Relaxed surfaces of Hf3B4InBi (P3m1)

Miller indices refer to the conventional cell with roughly a = 3.2 Å, c = 15.1 Å. A slab's termination, or an adsorbate's site, needn't be the most stable one. Unless it was free, the lattice is the bulk crystal's, which may come from another functional.

A (0001) slab (4 B, 1 Bi, 3 Hf and 1 In atoms), relaxed in r2SCAN with the first 5 atoms held:
9
Lattice="3.1972 0 0 -1.5986 2.7688 0 0 0 26.8272" pbc="T T F"
B 1.599 0.923 11.713
B 0 1.846 11.72
Hf 0 0 13.447
B 1.599 0.923 15.185
B 0 1.846 15.176
Bi 0 1.846 7.506
Hf 0 0 10.054
Hf 0 0 16.836
In 0 1.846 19.34
